Relaxed structures: Im-3m V(100) on R-3m Bi(01-12)

5 cells of V(100) on 2 of Bi(01-12), with [012] along [20-2-1]; the film is strained by +1.7% and −4.0% in the plane and +1.3% along its normal. The learned potential PET-MAD placed the film on the substrate, for up to three pairs of terminations. DFT then relaxed up to 6 Å on each side of the interface, with the rest of the substrate held and the rest of the film rigid, and the same atoms of each slab alone.

The interface (Bi16V40), relaxed in r2SCAN+rVV10:
56
Lattice="4.5237 4.7916 0 -4.5237 4.7916 0 0 0 35.84" pbc="T T F"
Bi -0.009 3.027 6.9
Bi -0.009 7.819 6.9
Bi -2.271 5.047 6.963
Bi 2.253 5.047 6.963
Bi -0.007 2.61 9.976
Bi -2.27 5.342 10.013
Bi 2.254 5.342 10.013
Bi -0.007 7.401 9.976
Bi -0.014 2.936 13.141
Bi -2.212 4.985 13.226
Bi 0.018 7.781 13.248
Bi 2.24 4.972 13.271
Bi 0.538 1.778 16.348
Bi -1.093 5.164 16.626
Bi 1.993 4.763 16.696
Bi 0.274 8.118 16.653
V -1.972 7.276 18.565
V -0.689 0.787 18.707
V 0.035 3.38 18.684
V -2.727 4.393 18.745
V 0.945 6.399 18.813
V 1.81 4.43 20.056
V -0.94 5.371 20.087
V -0.049 8.249 20.079
V 0.924 1.556 20.211
V -1.817 2.502 20.169
V -0.05 3.477 21.619
V -2.738 4.391 21.623
V 3.563 5.339 21.604
V 0.841 6.304 21.573
V -1.837 7.306 21.576
V 0.836 1.526 23.146
V 1.744 4.399 23.122
V -0.969 5.359 23.141
V -0.078 8.228 23.135
V -1.873 2.487 23.155
V -0.077 3.439 24.626
V -2.792 4.397 24.626
V 3.542 5.356 24.626
V 0.827 6.314 24.626
V -1.887 7.272 24.626
V 0.827 1.52 26.165
V -1.887 2.479 26.165
V 1.732 4.395 26.165
V -0.983 5.354 26.165
V -0.078 8.229 26.165
V -0.079 3.433 27.676
V -2.793 4.391 27.676
V 3.54 5.35 27.676
V 0.826 6.308 27.676
V -1.888 7.266 27.676
V 0.824 1.51 29.042
V -1.891 2.469 29.042
V 1.728 4.385 29.042
V -0.986 5.343 29.042
V -0.081 8.219 29.042

The strained slab of Im-3m V(100) alone (V40), relaxed in r2SCAN+rVV10:
40
Lattice="4.5237 4.7916 0 -4.5237 4.7916 0 0 0 24" pbc="T T F"
V -0.018 3.447 6.873
V -2.732 4.405 6.873
V 3.601 5.364 6.873
V 0.887 6.322 6.873
V -1.827 7.28 6.873
V 0.89 1.534 8.205
V -1.824 2.493 8.205
V 1.795 4.409 8.205
V -0.919 5.367 8.205
V -0.014 8.242 8.205
V -0.012 3.453 9.703
V -2.726 4.411 9.703
V 3.607 5.37 9.703
V 0.893 6.328 9.703
V -1.822 7.286 9.703
V 0.894 1.538 11.251
V -1.82 2.496 11.251
V 1.799 4.413 11.251
V -0.915 5.371 11.251
V -0.01 8.246 11.251
V -0.01 3.455 12.732
V -2.724 4.413 12.732
V 3.609 5.372 12.732
V 0.895 6.33 12.732
V -1.819 7.288 12.732
V 0.894 1.536 14.271
V -1.82 2.495 14.271
V 1.799 4.412 14.271
V -0.915 5.37 14.271
V -0.01 8.245 14.271
V -0.011 3.449 15.782
V -2.725 4.407 15.782
V 3.608 5.366 15.782
V 0.894 6.324 15.782
V -1.821 7.282 15.782
V 0.891 1.526 17.148
V -1.823 2.485 17.148
V 1.796 4.401 17.148
V -0.918 5.36 17.148
V -0.014 8.235 17.148
